Relaxed crystal structures

Fe2B (Fddd), relaxed in r2SCAN:
{"group": "Fddd", "origin": 2, "cell": {"a": 4.178, "b": 7.263, "c": 14.508}, "sites": [["Fe", "16g", 0.125, 0.125, 0.0418], ["Fe", "16f", 0.125, 0.4588, 0.125], ["B", "16g", 0.125, 0.125, 0.4999]]}

Fe2B (P-62m), relaxed in r2SCAN:
{"group": "P-62m", "cell": {"a": 5.746, "c": 2.908}, "sites": [["Fe", "3f", 0.2569, 0, 0], ["Fe", "3g", 0.5926, 0, 0.5], ["B", "2c", "1/3", "2/3", 0], ["B", "1b", 0, 0, 0.5]]}
